Relaxed surfaces of CaPb2Te2MgO12 (Cmm2)

Miller indices refer to the conventional cell with roughly a = 6.9 Å, b = 6.9 Å, c = 9.8 Å. A slab's termination, or an adsorbate's site, needn't be the most stable one. Unless it was free, the lattice is the bulk crystal's, which may come from another functional.

A (100) slab (3 Ca, 3 Mg, 36 O, 6 Pb and 6 Te atoms), relaxed in r2SCAN+rVV10:
54
Lattice="6.8099 0 0 0 9.683 0 0 0 24.8071" pbc="T T F"
O 0 9.329 7.527
O 0 3.149 7.65
O 0 6.379 7.704
Pb 0 1.515 8.768
Te 0 7.875 8.773
O 1.993 7.924 8.757
O 4.817 7.924 8.757
Ca 3.405 9.653 8.797
O 2.187 1.859 8.947
O 4.623 1.859 8.947
O 2.133 4.632 8.873
O 4.677 4.632 8.873
Mg 0 4.711 8.891
Pb 3.405 6.399 9.07
Te 3.405 3.243 9.237
O 0 9.422 10.067
O 0 6.542 10.236
O 0 3.22 10.502
O 3.405 3.319 11.071
O 3.405 9.451 11.097
O 3.405 6.498 11.167
Pb 3.405 1.543 12.404
O 1.32 1.787 12.404
O 5.49 1.787 12.404
Te 0 3.276 12.404
O 1.327 4.71 12.404
O 5.483 4.71 12.404
Mg 3.405 4.861 12.404
Pb 0 6.424 12.404
O 1.519 7.998 12.404
Te 3.405 8.002 12.404
O 5.291 7.998 12.404
Ca 0 9.65 12.404
O 3.405 6.498 13.64
O 3.405 3.319 13.736
O 3.405 9.451 13.71
O 0 3.22 14.305
O 0 6.542 14.572
O 0 9.422 14.74
Te 3.405 3.243 15.57
Pb 3.405 6.399 15.737
O 2.187 1.859 15.86
O 4.623 1.859 15.86
O 2.133 4.632 15.934
O 4.677 4.632 15.934
Mg 0 4.711 15.916
Pb 0 1.515 16.04
Te 0 7.875 16.034
Ca 3.405 9.653 16.01
O 1.993 7.924 16.05
O 4.817 7.924 16.05
O 0 6.379 17.103
O 0 3.149 17.157
O 0 9.329 17.28

A (110) slab (3 Ca, 3 Mg, 36 O, 6 Pb and 6 Te atoms), relaxed in r2SCAN+rVV10 with the first 24 atoms held:
54
Lattice="4.8298 0 0 0 9.683 0 0 0 29.1874" pbc="T T F"
O 3.93 1.798 11.865
O 3.906 4.651 11.889
O 3.778 7.932 12.018
O 1.388 3.24 12.34
O 1.538 6.465 12.489
O 1.553 9.437 12.504
Pb 2.429 1.604 13.375
Mg 2.429 4.772 13.375
Te 2.429 7.943 13.375
O 3.305 9.437 14.245
O 3.321 6.465 14.261
O 3.471 3.24 14.41
O 1.081 7.932 14.732
O 0.929 1.798 14.884
O 0.952 4.651 14.861
Te 0.029 3.236 15.79
Pb 0.029 6.384 15.79
Ca 0.029 9.622 15.79
O 3.959 1.798 16.695
O 3.935 4.651 16.719
O 3.807 7.932 16.848
O 1.417 3.24 17.169
O 1.567 6.465 17.318
O 1.582 9.437 17.334
O 1.966 3.195 7.39
O 1.725 6.508 7.534
O 1.42 9.345 7.601
Pb 2.348 1.543 8.414
Mg 2.425 4.76 8.582
Te 2.256 7.928 8.562
O 3.424 9.395 9.131
O 3.453 6.556 9.326
O 3.593 3.218 9.53
O 1.129 7.942 10.036
O 0.993 1.766 10.093
O 0.994 4.679 10.058
Te 0.04 3.219 10.94
Ca 4.774 9.637 10.95
Pb 4.809 6.364 11.001
Mg 2.42 4.791 18.147
Pb 2.414 1.554 18.159
Te 2.492 7.942 18.242
O 3.46 3.249 19.071
O 3.382 6.428 19.058
O 3.413 9.45 19.113
O 1.221 7.947 19.639
O 1.038 1.821 19.771
O 1.047 4.613 19.786
Te 4.698 3.213 20.465
Pb 0.008 6.36 20.663
Ca 0.12 9.613 20.873
O 3.981 4.578 21.535
O 4.122 1.907 21.602
O 4.4 7.781 21.952

A (111) slab (3 Ca, 3 Mg, 36 O, 6 Pb and 6 Te atoms), relaxed in r2SCAN+rVV10 with the first 18 atoms held:
54
Lattice="4.8298 0 0 -0.0288 10.8207 0 0 0 26.6393" pbc="T T F"
O 1.509 7.259 11.832
O 0.9 2.013 11.892
Mg 2.4 5.348 11.869
Ca -0.029 10.766 11.873
O 3.442 3.515 12.111
O 3.749 8.781 12.065
O 0.923 4.577 13.145
O 1.525 9.912 13.172
Te 0 2.896 13.344
Te 2.4 8.186 13.284
O 3.292 6.468 13.418
O 3.93 1.205 13.513
O 1.052 7.57 14.493
O 1.388 2.283 14.581
Pb 0 5.713 14.749
O 3.276 9.134 14.73
Pb 2.429 0.357 14.777
O 3.906 3.748 14.807
Ca 4.752 2.094 7.468
O 3.489 0.303 7.572
O 0.86 4.189 7.557
O 1.537 9.315 7.568
O 3.553 5.855 7.798
Mg 2.472 7.487 7.946
O 1.334 1.243 8.89
O 0.987 6.712 8.917
Te 2.357 10.397 8.894
Te 4.8 5.042 8.959
O 3.831 3.35 9.112
O 3.436 8.752 9.124
O 1.133 9.71 10.219
O 3.296 0.541 10.329
O 1.312 4.429 10.285
Pb 2.367 2.53 10.418
O 3.883 5.888 10.474
Pb -0.001 7.869 10.454
Mg 2.449 3.189 16.101
O 3.611 6.636 16.247
O 0.896 10.644 16.203
Ca 4.794 8.581 16.288
O 3.522 1.4 16.381
O 1.326 5.057 16.401
O 1.089 2.353 17.323
Te 0.02 0.751 17.648
O 3.333 4.3 17.59
O 1.508 7.68 17.631
Te 2.467 6.047 17.666
O 3.785 9.967 17.833
Pb 0.195 3.715 18.648
O 1.218 0.102 18.956
O 3.553 6.772 19.001
O 4.052 1.894 19.066
O 1.379 5.276 19.176
Pb 2.395 9.012 19.27

A (100) slab (5 Ca, 5 Mg, 60 O, 10 Pb and 10 Te atoms), relaxed in r2SCAN+rVV10 with the first 24 atoms held:
90
Lattice="6.8099 0 0 0 9.683 0 0 0 31.6578" pbc="T T F"
O 3.405 9.437 13.639
O 3.405 6.465 13.66
O 3.405 3.24 13.872
O 0 3.24 14.361
O 0 6.465 14.572
O 0 9.437 14.594
Pb 0 1.604 15.829
O 2.128 1.798 15.829
O 4.682 1.798 15.829
Te 3.405 3.236 15.829
O 2.095 4.651 15.829
O 4.715 4.651 15.829
Mg 0 4.772 15.829
Pb 3.405 6.384 15.829
Te 0 7.943 15.829
O 1.913 7.932 15.829
O 4.897 7.932 15.829
Ca 3.405 9.622 15.829
O 0 6.465 17.086
O 0 9.437 17.064
O 0 3.24 17.297
O 3.405 3.24 17.786
O 3.405 6.465 17.998
O 3.405 9.437 18.019
O 0 9.238 7.463
O 0 3.09 7.611
O 0 6.286 7.675
Pb 0 1.436 8.683
Te 0 7.794 8.722
O 1.993 7.85 8.733
O 4.817 7.85 8.733
Mg 0 4.631 8.89
O 2.135 4.563 8.9
O 4.675 4.563 8.9
Ca 3.405 9.589 8.852
O 2.181 1.801 8.983
O 4.629 1.801 8.983
Pb 3.405 6.329 9.09
Te 3.405 3.178 9.284
O 0 9.364 9.991
O 0 6.478 10.206
O 0 3.176 10.501
O 3.405 3.277 11.121
O 3.405 9.416 11.112
O 3.405 6.416 11.186
Ca 0 9.611 12.275
Te 0 3.226 12.392
O 1.318 4.654 12.439
O 5.492 4.654 12.439
Pb 0 6.372 12.374
O 1.506 7.939 12.385
Te 3.405 7.945 12.394
O 5.304 7.939 12.385
Pb 3.405 1.56 12.509
O 1.295 1.763 12.456
O 5.515 1.763 12.456
Mg 3.405 4.787 12.536
Pb 3.405 1.56 19.149
Mg 3.405 4.787 19.122
O 1.295 1.763 19.202
O 5.515 1.763 19.202
O 1.318 4.654 19.219
O 5.492 4.654 19.219
Te 0 3.226 19.266
Pb 0 6.372 19.284
O 1.506 7.939 19.273
Te 3.405 7.945 19.264
O 5.304 7.939 19.273
Ca 0 9.611 19.383
O 3.405 3.277 20.536
O 3.405 6.416 20.472
O 3.405 9.416 20.546
O 0 3.176 21.157
O 0 6.478 21.452
O 0 9.364 21.666
Te 3.405 3.178 22.374
Pb 3.405 6.329 22.567
O 2.181 1.801 22.674
O 4.629 1.801 22.674
Mg 0 4.631 22.768
O 2.135 4.563 22.758
O 4.675 4.563 22.758
Ca 3.405 9.589 22.806
Te 0 7.794 22.935
O 1.993 7.85 22.925
O 4.817 7.85 22.925
Pb 0 1.436 22.975
O 0 3.09 24.047
O 0 6.286 23.982
O 0 9.238 24.194
